Relaxed structures from a DFT study of W on Mo's site at the 1/2⟨111⟩ screw dislocation in Mo (Im-3m)

They can include metastable forms and reference structures, such as a clean host or a free molecule. Learned potentials proposed many of the starting structures, and made any amorphous part.

The defect in the dipole's cell (Mo692W), relaxed in PBEsol with the first 510 atoms held:
693
Lattice="26.8772 -24.396 1.3538 26.8772 24.396 -1.3538 0 0 8.1315" pbc="T T T"
Mo 27.551 21.079 -1.038
Mo 37.763 12.198 -0.619
Mo 18.612 9.994 -0.378
Mo 33.944 9.976 -0.445
Mo 33.944 14.419 -0.445
Mo 18.619 5.584 -0.28
Mo 22.465 7.778 -0.258
Mo 30.125 7.75 -0.296
Mo 26.304 9.98 -0.275
Mo 22.466 12.197 -0.3
Mo 30.128 12.197 -0.337
Mo 26.304 14.414 -0.275
Mo 22.464 16.616 -0.258
Mo 30.125 16.645 -0.294
Mo 30.104 3.303 -0.164
Mo 26.291 5.543 -0.197
Mo 26.291 18.851 -0.195
Mo 30.104 21.093 -0.162
Mo 18.591 1.157 -0.052
Mo 9.552 3.385 -0.087
Mo 22.445 3.35 -0.132
Mo 26.25 1.105 -0.048
Mo 26.25 23.29 -0.046
Mo 9.573 7.785 0.066
Mo 18.54 -3.298 0.217
Mo 14.756 -1.093 0.219
Mo 40.31 7.77 0.152
Mo 13.46 5.582 0.335
Mo 13.452 9.99 0.295
Mo 36.489 9.981 0.348
Mo 36.489 14.414 0.348
Mo 4.481 -1.073 0.375
Mo 50.574 -1.123 0.409
Mo 14.707 -5.544 0.492
Mo 8.275 1.167 0.533
Mo 17.328 7.789 0.514
Mo 32.672 7.75 0.537
Mo 32.672 12.197 0.495
Mo 32.671 16.646 0.538
Mo 4.43 3.369 0.609
Mo 21.183 9.991 0.593
Mo 28.854 9.975 0.601
Mo 25.027 12.197 0.622
Mo 21.183 14.403 0.593
Mo 28.854 14.42 0.602
Mo 10.887 -7.77 0.749
Mo 13.476 1.164 0.683
Mo 17.332 3.379 0.684
Mo 28.844 5.531 0.683
Mo 46.68 5.524 0.719
Mo 21.181 5.573 0.682
Mo 25.023 7.767 0.661
Mo 25.022 16.627 0.661
Mo 28.843 18.864 0.685
Mo 10.882 -3.336 0.824
Mo 28.804 1.088 0.845
Mo 24.998 3.333 0.777
Mo 8.274 5.585 0.841
Mo 24.997 21.062 0.779
Mo 24.946 -1.106 0.948
Mo 21.143 1.14 0.86
Mo 42.856 7.758 0.922
Mo 7.066 -5.528 0.996
Mo 17.288 -1.068 1.019
Mo 24.905 -18.852 1.096
Mo 24.905 -5.544 1.097
Mo 21.092 -3.304 1.065
Mo 12.16 3.405 1.129
Mo 12.16 7.783 1.13
Mo 39.037 9.986 1.128
Mo 32.578 -18.811 1.182
Mo 21.071 -16.646 1.194
Mo 28.732 -16.617 1.158
Mo 24.893 -14.415 1.175
Mo 21.069 -12.198 1.237
Mo 28.731 -12.198 1.2
Mo 24.893 -9.98 1.175
Mo 21.071 -7.75 1.196
Mo 28.732 -7.779 1.159
Mo 7.031 -1.067 1.238
Mo 17.253 -14.42 1.345
Mo 32.585 -14.402 1.279
Mo 17.252 -9.977 1.346
Mo 17.254 -5.528 1.26
Mo 35.217 7.758 1.334
Mo 16.033 9.992 1.327
Mo 35.216 12.198 1.302
Mo 35.217 16.638 1.335
Mo 13.438 -3.337 1.432
Mo 3.176 1.141 1.397
Mo 49.269 1.088 1.41
Mo 16.046 5.584 1.418
Mo 31.4 9.973 1.448
Mo 31.4 14.422 1.449
Mo 13.434 -12.198 1.52
Mo 13.433 -7.771 1.506
Mo 31.394 5.524 1.536
Mo 19.9 7.787 1.502
Mo 23.747 9.985 1.53
Mo 19.897 12.197 1.456
Mo 27.58 12.197 1.513
Mo 23.747 14.409 1.53
Mo 31.394 18.871 1.538
Mo 10.846 1.166 1.581
Mo 6.988 3.379 1.576
Mo 19.891 3.368 1.649
Mo 23.737 5.558 1.61
Mo 27.576 7.757 1.552
Mo 27.576 16.637 1.553
Mo 23.736 18.836 1.611
Mo 16.045 1.166 1.726
Mo 27.551 3.316 1.671
Mo 27.551 21.079 1.672
Mo 27.5 -23.273 1.845
Mo 9.613 -5.544 1.763
Mo 27.5 -1.123 1.845
Mo 23.697 1.122 1.766
Mo 23.645 -21.079 1.938
Mo 23.645 -3.317 1.94
Mo 19.838 -1.074 1.882
Mo 10.861 5.582 1.923
Mo 41.585 9.981 1.909
Mo 27.46 -18.837 2
Mo 27.46 -5.559 2.001
Mo 5.78 -3.297 2.04
Mo 9.564 -1.092 2.039
Mo 23.621 -16.638 2.058
Mo 31.297 -16.608 2.109
Mo 27.449 -14.409 2.081
Mo 23.616 -12.198 2.098
Mo 27.449 -9.986 2.081
Mo 23.62 -7.758 2.059
Mo 19.802 -5.525 2.075
Mo 15.989 -3.308 2.129
Mo 37.763 7.77 2.105
Mo 37.763 12.198 2.091
Mo 19.796 -14.423 2.162
Mo 31.3 -12.198 2.155
Mo 19.796 -9.974 2.163
Mo 1.927 -1.089 2.201
Mo 14.747 7.785 2.193
Mo 35.164 -14.403 2.285
Mo 15.981 -12.198 2.309
Mo 15.98 -7.759 2.277
Mo 51.823 1.105 2.303
Mo 5.729 1.157 2.31
Mo 14.768 3.384 2.347
Mo 18.612 9.994 2.332
Mo 33.944 9.976 2.265
Mo 33.944 14.419 2.266
Mo 47.969 3.303 2.419
Mo 18.619 5.584 2.431
Mo 30.125 7.75 2.415
Mo 26.304 9.98 2.436
Mo 22.466 12.197 2.411
Mo 30.128 12.197 2.373
Mo 26.304 14.414 2.436
Mo 30.125 16.645 2.417
Mo 12.16 -9.986 2.483
Mo 12.16 -5.555 2.483
Mo 12.159 -1.109 2.486
Mo 30.104 3.303 2.546
Mo 26.291 5.543 2.514
Mo 22.465 7.778 2.452
Mo 22.464 16.616 2.452
Mo 26.291 18.851 2.515
Mo 30.104 21.093 2.549
Mo 9.552 3.385 2.624
Mo 22.445 3.35 2.579
Mo 26.25 1.105 2.663
Mo 18.591 1.157 2.659
Mo 26.25 23.29 2.665
Mo 26.199 -21.062 2.832
Mo 8.331 -3.307 2.838
Mo 26.198 -3.333 2.834
Mo 22.392 -1.089 2.766
Mo 9.573 7.785 2.777
Mo 22.353 -18.865 2.926
Mo 30.016 -18.822 2.929
Mo 26.174 -16.628 2.949
Mo 26.174 -7.768 2.95
Mo 22.352 -5.531 2.928
Mo 18.54 -3.298 2.928
Mo 14.756 -1.093 2.93
Mo 40.31 7.77 2.862
Mo 22.342 -14.42 3.009
Mo 30.013 -14.404 3.018
Mo 26.17 -12.198 2.989
Mo 22.342 -9.975 3.01
Mo 30.013 -9.992 3.018
Mo 13.46 5.582 3.046
Mo 13.452 9.99 3.005
Mo 18.525 -16.647 3.072
Mo 33.869 -16.606 3.099
Mo 18.525 -12.198 3.116
Mo 18.525 -7.75 3.074
Mo 4.481 -1.073 3.086
Mo 50.574 -1.123 3.12
Mo 36.489 9.981 3.058
Mo 36.489 14.414 3.059
Mo 14.707 -5.544 3.203
Mo 8.275 1.167 3.243
Mo 17.328 7.789 3.224
Mo 32.672 7.75 3.247
Mo 32.672 12.197 3.205
Mo 32.671 16.646 3.249
Mo 37.745 -14.406 3.317
Mo 14.708 -9.982 3.263
Mo 4.43 3.369 3.32
Mo 21.183 9.991 3.303
Mo 28.854 9.975 3.312
Mo 25.027 12.197 3.332
Mo 21.183 14.403 3.303
Mo 28.854 14.42 3.313
Mo 13.476 1.164 3.394
Mo 17.332 3.379 3.394
Mo 28.844 5.531 3.393
Mo 46.68 5.524 3.429
Mo 21.181 5.573 3.393
Mo 25.023 7.767 3.371
Mo 25.022 16.627 3.372
Mo 28.844 18.864 3.396
Mo 10.887 -7.77 3.459
Mo 10.882 -3.336 3.535
Mo 24.998 3.333 3.488
Mo 24.997 21.062 3.489
Mo 21.143 1.14 3.571
Mo 28.804 1.088 3.556
Mo 8.274 5.585 3.552
Mo 42.856 7.758 3.633
Mo 28.753 -21.045 3.743
Mo 7.066 -5.528 3.707
Mo 17.288 -1.068 3.73
Mo 24.946 -1.106 3.658
Mo 24.905 -18.852 3.806
Mo 24.905 -5.544 3.808
Mo 21.092 -3.304 3.775
Mo 12.16 3.405 3.839
Mo 12.16 7.783 3.84
Mo 39.037 9.986 3.839
Mo 32.578 -18.811 3.893
Mo 21.071 -16.646 3.905
Mo 28.732 -16.617 3.869
Mo 24.893 -14.415 3.885
Mo 21.069 -12.198 3.948
Mo 28.731 -12.198 3.911
Mo 24.893 -9.98 3.886
Mo 21.071 -7.75 3.906
Mo 28.732 -7.779 3.869
Mo 7.031 -1.067 3.949
Mo 32.585 -14.402 3.989
Mo 17.254 -5.528 3.97
Mo 35.217 7.758 4.045
Mo 16.033 9.992 4.037
Mo 35.216 12.198 4.013
Mo 35.217 16.638 4.045
Mo 17.253 -14.42 4.055
Mo 17.253 -9.977 4.056
Mo 13.438 -3.337 4.143
Mo 3.176 1.141 4.108
Mo 49.269 1.088 4.12
Mo 16.046 5.584 4.129
Mo 13.434 -12.198 4.23
Mo 13.433 -7.771 4.217
Mo 31.394 5.524 4.246
Mo 19.9 7.787 4.213
Mo 23.747 9.985 4.24
Mo 31.4 9.973 4.158
Mo 19.897 12.197 4.166
Mo 27.58 12.197 4.223
Mo 23.747 14.409 4.24
Mo 31.4 14.422 4.159
Mo 31.394 18.871 4.248
Mo 10.846 1.166 4.292
Mo 6.988 3.379 4.286
Mo 23.737 5.558 4.321
Mo 27.576 7.757 4.262
Mo 27.576 16.637 4.264
Mo 23.736 18.836 4.321
Mo 16.045 1.166 4.437
Mo 27.551 3.316 4.381
Mo 19.891 3.368 4.359
Mo 27.551 21.079 4.383
Mo 9.613 -5.544 4.473
Mo 23.697 1.122 4.476
Mo 27.5 -23.273 4.556
Mo 23.645 -21.079 4.649
Mo 19.838 -1.074 4.593
Mo 27.5 -1.123 4.556
Mo 10.861 5.582 4.634
Mo 41.585 9.981 4.619
Mo 27.46 -18.837 4.71
Mo 27.46 -5.559 4.711
Mo 23.645 -3.317 4.651
Mo 9.564 -1.092 4.749
Mo 23.621 -16.638 4.768
Mo 31.297 -16.608 4.82
Mo 27.449 -14.409 4.792
Mo 23.616 -12.198 4.809
Mo 27.449 -9.986 4.792
Mo 23.62 -7.758 4.77
Mo 19.802 -5.525 4.785
Mo 5.78 -3.298 4.751
Mo 15.989 -3.308 4.839
Mo 37.763 7.77 4.815
Mo 37.763 12.198 4.802
Mo 19.796 -14.423 4.873
Mo 31.3 -12.198 4.865
Mo 19.796 -9.974 4.874
Mo 1.927 -1.089 4.911
Mo 14.747 7.785 4.903
Mo 35.164 -14.403 4.996
Mo 15.981 -12.198 5.019
Mo 15.98 -7.759 4.987
Mo 51.823 1.105 5.013
Mo 5.729 1.157 5.021
Mo 18.612 9.994 5.043
Mo 33.944 9.976 4.976
Mo 33.944 14.419 4.976
Mo 47.969 3.303 5.129
Mo 14.768 3.384 5.058
Mo 18.619 5.584 5.141
Mo 30.125 7.75 5.125
Mo 26.304 9.98 5.146
Mo 22.466 12.197 5.121
Mo 30.128 12.197 5.084
Mo 26.304 14.414 5.146
Mo 30.125 16.645 5.127
Mo 12.16 -9.986 5.193
Mo 12.16 -5.555 5.193
Mo 12.159 -1.109 5.196
Mo 26.291 5.543 5.224
Mo 22.465 7.778 5.163
Mo 22.464 16.616 5.163
Mo 26.291 18.851 5.226
Mo 30.104 3.303 5.257
Mo 9.552 3.385 5.334
Mo 22.445 3.35 5.289
Mo 30.104 21.093 5.259
Mo 26.25 1.105 5.373
Mo 18.591 1.157 5.369
Mo 26.25 23.29 5.375
Mo 26.199 -21.062 5.543
Mo 8.331 -3.307 5.549
Mo 26.198 -3.333 5.544
Mo 22.392 -1.089 5.476
Mo 9.573 7.785 5.487
Mo 22.353 -18.865 5.636
Mo 30.016 -18.822 5.64
Mo 22.352 -5.531 5.639
Mo 18.54 -3.298 5.638
Mo 14.756 -1.093 5.64
Mo 40.31 7.77 5.573
Mo 26.174 -16.628 5.66
Mo 22.342 -14.42 5.719
Mo 30.013 -14.404 5.729
Mo 26.17 -12.198 5.7
Mo 22.342 -9.975 5.72
Mo 30.013 -9.992 5.729
Mo 26.174 -7.768 5.661
Mo 13.452 9.99 5.716
Mo 18.525 -16.647 5.783
Mo 33.869 -16.606 5.809
Mo 18.525 -12.198 5.827
Mo 18.525 -7.75 5.785
Mo 4.481 -1.073 5.796
Mo 50.574 -1.123 5.83
Mo 13.46 5.582 5.756
Mo 36.489 9.981 5.769
Mo 36.489 14.414 5.769
Mo 14.707 -5.544 5.913
Mo 17.328 7.789 5.935
Mo 32.672 12.197 5.916
Mo 37.745 -14.406 6.027
Mo 14.708 -9.982 5.973
Mo 8.275 1.167 5.954
Mo 4.43 3.369 6.03
Mo 32.672 7.75 5.958
Mo 21.183 9.991 6.014
Mo 28.854 9.975 6.022
Mo 25.027 12.197 6.043
Mo 21.183 14.403 6.014
Mo 28.854 14.42 6.024
Mo 32.671 16.646 5.96
Mo 13.476 1.164 6.105
Mo 17.332 3.379 6.105
Mo 28.844 5.531 6.104
Mo 46.68 5.524 6.14
Mo 21.181 5.573 6.103
Mo 25.023 7.767 6.082
Mo 25.022 16.627 6.083
Mo 28.844 18.864 6.107
Mo 10.887 -7.77 6.17
Mo 10.882 -3.336 6.245
Mo 24.998 3.333 6.198
Mo 24.997 21.062 6.2
Mo 21.143 1.14 6.281
Mo 28.804 1.088 6.266
Mo 8.274 5.585 6.262
Mo 42.856 7.758 6.343
Mo 7.066 -5.528 6.417
Mo 17.288 -1.068 6.44
Mo 24.946 -1.106 6.369
Mo 28.753 -21.045 6.454
Mo 24.905 -18.852 6.517
Mo 24.905 -5.544 6.518
Mo 21.092 -3.304 6.486
Mo 39.037 9.986 6.549
Mo 32.578 -18.811 6.603
Mo 21.071 -16.646 6.615
Mo 28.732 -16.617 6.579
Mo 24.893 -14.415 6.596
Mo 28.731 -12.198 6.621
Mo 24.893 -9.98 6.596
Mo 21.071 -7.75 6.617
Mo 28.732 -7.779 6.58
Mo 12.16 3.405 6.55
Mo 12.16 7.783 6.551
Mo 32.585 -14.402 6.7
Mo 21.069 -12.198 6.658
Mo 17.254 -5.528 6.681
Mo 7.031 -1.067 6.659
Mo 16.033 9.992 6.748
Mo 35.216 12.198 6.724
Mo 17.253 -14.42 6.766
Mo 17.253 -9.977 6.767
Mo 3.176 1.141 6.819
Mo 49.269 1.088 6.83
Mo 16.046 5.584 6.839
Mo 35.217 7.758 6.756
Mo 35.217 16.638 6.756
Mo 13.434 -12.198 6.941
Mo 13.433 -7.771 6.927
Mo 13.438 -3.337 6.854
Mo 19.9 7.787 6.924
Mo 31.4 9.973 6.869
Mo 19.897 12.197 6.877
Mo 27.58 12.197 6.934
Mo 31.4 14.422 6.87
Mo 10.846 1.166 7.003
Mo 6.988 3.379 6.997
Mo 31.394 5.524 6.957
Mo 23.737 5.558 7.032
Mo 27.576 7.757 6.973
Mo 23.747 9.985 6.951
Mo 23.747 14.409 6.951
Mo 27.576 16.637 6.974
Mo 23.736 18.836 7.032
Mo 31.394 18.871 6.959
Mo 16.045 1.166 7.148
Mo 27.551 3.316 7.092
Mo 19.891 3.368 7.07
Mo 9.613 -5.544 7.184
Mo 23.697 1.122 7.187
Mo 27.5 -23.273 7.266
Mo 19.838 -1.074 7.304
Mo 27.5 -1.123 7.266
Mo 10.861 5.582 7.345
Mo 41.585 9.981 7.329
Mo 23.645 -21.079 7.359
Mo 27.46 -18.837 7.421
Mo 27.46 -5.559 7.421
Mo 23.645 -3.317 7.361
Mo 23.621 -16.638 7.479
Mo 31.297 -16.608 7.53
Mo 27.449 -14.409 7.502
Mo 23.616 -12.198 7.519
Mo 27.449 -9.986 7.502
Mo 23.62 -7.758 7.48
Mo 19.802 -5.525 7.496
Mo 5.78 -3.297 7.462
Mo 15.989 -3.308 7.55
Mo 9.564 -1.092 7.46
Mo 37.763 7.77 7.526
Mo 19.796 -14.423 7.583
Mo 31.3 -12.198 7.575
Mo 19.796 -9.974 7.584
Mo 1.927 -1.089 7.622
Mo 14.747 7.785 7.614
Mo 35.164 -14.403 7.705
Mo 15.981 -12.198 7.729
Mo 15.98 -7.759 7.698
Mo 51.823 1.105 7.724
Mo 5.729 1.157 7.732
Mo 47.969 3.303 7.84
Mo 14.768 3.384 7.769
Mo 12.16 -9.986 7.904
Mo 12.16 -5.555 7.904
Mo 12.159 -1.109 7.907
Mo 22.392 -1.089 8.187
Mo 26.199 -21.062 8.253
Mo 22.353 -18.865 8.346
Mo 22.352 -5.531 8.349
Mo 8.33 -3.307 8.26
Mo 26.198 -3.333 8.254
Mo 30.016 -18.822 8.35
Mo 26.174 -16.628 8.37
Mo 22.342 -14.42 8.429
Mo 30.013 -14.404 8.439
Mo 26.17 -12.198 8.41
Mo 22.342 -9.975 8.43
Mo 30.013 -9.992 8.439
Mo 26.174 -7.768 8.371
Mo 18.525 -16.647 8.493
Mo 33.869 -16.606 8.519
Mo 18.525 -12.198 8.537
Mo 18.525 -7.75 8.495
Mo 37.745 -14.406 8.737
Mo 14.708 -9.982 8.684
Mo 28.753 -21.045 9.164
Mo 14.741 12.197 -0.549
Mo 18.612 14.401 -0.378
Mo 44.131 5.527 -0.096
Mo 40.316 3.337 0.076
Mo 33.864 -3.379 0.219
Mo 37.717 -1.159 0.226
Mo 46.767 -3.369 0.29
Mo 42.922 -1.167 0.364
Mo 36.49 5.544 0.408
Mo 46.716 1.072 0.525
Mo 17.321 12.197 0.467
Mo 37.744 -9.992 0.606
Mo 37.736 -5.587 0.568
Mo 36.44 1.095 0.682
Mo 32.656 3.297 0.684
Mo 21.18 18.821 0.681
Mo 41.625 -7.787 0.834
Mo 42.867 3.307 0.772
Mo 28.752 -3.351 1.032
Mo 41.643 -3.386 0.983
Mo 32.605 -1.158 0.953
Mo 45.495 -5.585 1.071
Mo 39.04 1.109 1.123
Mo 39.037 5.555 1.128
Mo 32.578 -5.584 1.181
Mo 49.321 -3.351 1.221
Mo 32.585 -9.994 1.279
Mo 36.43 -3.384 1.265
Mo 45.468 -1.158 1.299
Mo 16.033 14.402 1.326
Mo 36.456 -12.198 1.45
Mo 36.449 -7.787 1.42
Mo 35.207 3.308 1.483
Mo 19.9 16.607 1.502
Mo 40.329 -9.991 1.648
Mo 41.634 1.092 1.571
Mo 45.417 3.297 1.57
Mo 40.336 -5.583 1.687
Mo 31.358 1.073 1.729
Mo 41.584 5.544 1.848
Mo 44.204 -7.79 1.865
Mo 35.15 -1.167 1.887
Mo 31.306 -3.369 1.963
Mo 44.208 -3.379 2.033
Mo 40.348 -1.168 2.019
Mo 31.297 -7.788 2.109
Mo 35.15 -5.585 2.194
Mo 48.021 -1.142 2.213
Mo 37.76 3.337 2.179
Mo 14.741 12.197 2.161
Mo 35.163 -9.993 2.285
Mo 18.612 14.401 2.332
Mo 44.166 1.067 2.371
Mo 33.943 5.527 2.352
Mo 39.037 -12.199 2.482
Mo 39.037 -7.785 2.482
Mo 39.034 -3.405 2.483
Mo 33.908 1.067 2.593
Mo 44.131 5.527 2.614
Mo 42.923 -5.586 2.769
Mo 30.053 -1.141 2.751
Mo 40.316 3.337 2.786
Mo 30.016 -5.574 2.929
Mo 33.864 -3.379 2.929
Mo 37.719 -1.161 2.935
Mo 46.767 -3.369 3.001
Mo 33.876 -12.198 3.144
Mo 33.869 -7.79 3.098
Mo 42.922 -1.168 3.075
Mo 36.49 5.544 3.119
Mo 46.715 1.072 3.235
Mo 17.321 12.197 3.178
Mo 37.745 -9.991 3.316
Mo 37.737 -5.583 3.278
Mo 36.44 1.092 3.394
Mo 32.656 3.297 3.394
Mo 21.18 18.821 3.392
Mo 41.624 -7.786 3.544
Mo 42.867 3.307 3.482
Mo 28.752 -3.35 3.743
Mo 41.645 -3.384 3.695
Mo 32.605 -1.158 3.664
Mo 45.495 -5.585 3.781
Mo 39.038 1.109 3.835
Mo 39.036 5.555 3.839
Mo 32.578 -5.584 3.892
Mo 49.321 -3.351 3.932
Mo 32.585 -9.995 3.989
Mo 36.429 -3.384 3.976
Mo 45.468 -1.158 4.009
Mo 16.033 14.402 4.036
Mo 36.45 -7.785 4.13
Mo 36.455 -12.198 4.161
Mo 35.207 3.307 4.193
Mo 19.9 16.607 4.212
Mo 41.634 1.091 4.281
Mo 45.417 3.297 4.28
Mo 40.329 -9.991 4.358
Mo 40.337 -5.584 4.396
Mo 31.358 1.073 4.44
Mo 44.205 -7.79 4.576
Mo 35.151 -1.167 4.597
Mo 41.583 5.544 4.558
Mo 31.306 -3.369 4.673
Mo 44.208 -3.38 4.744
Mo 40.351 -1.165 4.728
Mo 31.297 -7.788 4.82
Mo 35.15 -5.585 4.905
Mo 48.021 -1.142 4.924
Mo 37.759 3.337 4.889
Mo 14.741 12.197 4.871
Mo 35.163 -9.993 4.995
Mo 18.612 14.401 5.042
Mo 44.166 1.067 5.082
Mo 33.943 5.527 5.062
Mo 39.037 -12.199 5.193
Mo 39.037 -7.785 5.192
Mo 39.04 -3.404 5.195
Mo 33.908 1.067 5.303
Mo 44.131 5.527 5.325
Mo 42.923 -5.586 5.478
Mo 30.054 -1.141 5.462
Mo 40.315 3.337 5.496
Mo 30.016 -5.574 5.639
Mo 33.866 -3.379 5.64
Mo 37.723 -1.163 5.644
Mo 46.767 -3.369 5.711
Mo 33.869 -7.79 5.808
Mo 42.923 -1.168 5.784
Mo 36.49 5.544 5.829
Mo 33.876 -12.198 5.854
Mo 46.716 1.073 5.945
Mo 17.321 12.197 5.888
Mo 37.745 -9.991 6.027
Mo 37.737 -5.582 5.987
Mo 36.44 1.092 6.104
Mo 32.656 3.297 6.105
Mo 21.18 18.821 6.102
Mo 42.867 3.308 6.192
Mo 41.625 -7.788 6.254
Mo 41.644 -3.384 6.407
Mo 32.606 -1.158 6.374
Mo 45.495 -5.585 6.492
Mo 28.752 -3.35 6.453
Mo 39.036 1.11 6.546
Mo 39.036 5.555 6.549
Mo 32.578 -5.584 6.602
Mo 49.321 -3.351 6.642
Mo 32.585 -9.994 6.7
Mo 36.431 -3.385 6.689
Mo 45.468 -1.158 6.72
Mo 16.033 14.402 6.747
Mo 36.449 -7.786 6.84
Mo 36.456 -12.198 6.871
Mo 35.207 3.308 6.903
Mo 19.9 16.607 6.923
Mo 41.635 1.095 6.992
Mo 45.418 3.297 6.991
Mo 40.329 -9.992 7.069
Mo 40.337 -5.588 7.106
Mo 31.358 1.073 7.15
Mo 44.205 -7.791 7.286
Mo 35.151 -1.166 7.307
Mo 41.583 5.544 7.269
Mo 31.306 -3.369 7.384
Mo 40.354 -1.163 7.437
Mo 31.297 -7.788 7.53
Mo 44.209 -3.379 7.454
Mo 35.149 -5.586 7.615
Mo 48.021 -1.142 7.634
Mo 37.759 3.338 7.6
Mo 35.163 -9.993 7.705
Mo 44.166 1.067 7.792
Mo 33.943 5.527 7.773
Mo 39.037 -12.199 7.903
Mo 39.037 -7.788 7.903
W 39.037 -3.405 7.904
Mo 33.907 1.067 8.014
Mo 42.924 -5.587 8.189
Mo 30.054 -1.141 8.172
Mo 30.016 -5.574 8.35
Mo 33.869 -7.79 8.519
Mo 33.875 -12.198 8.565
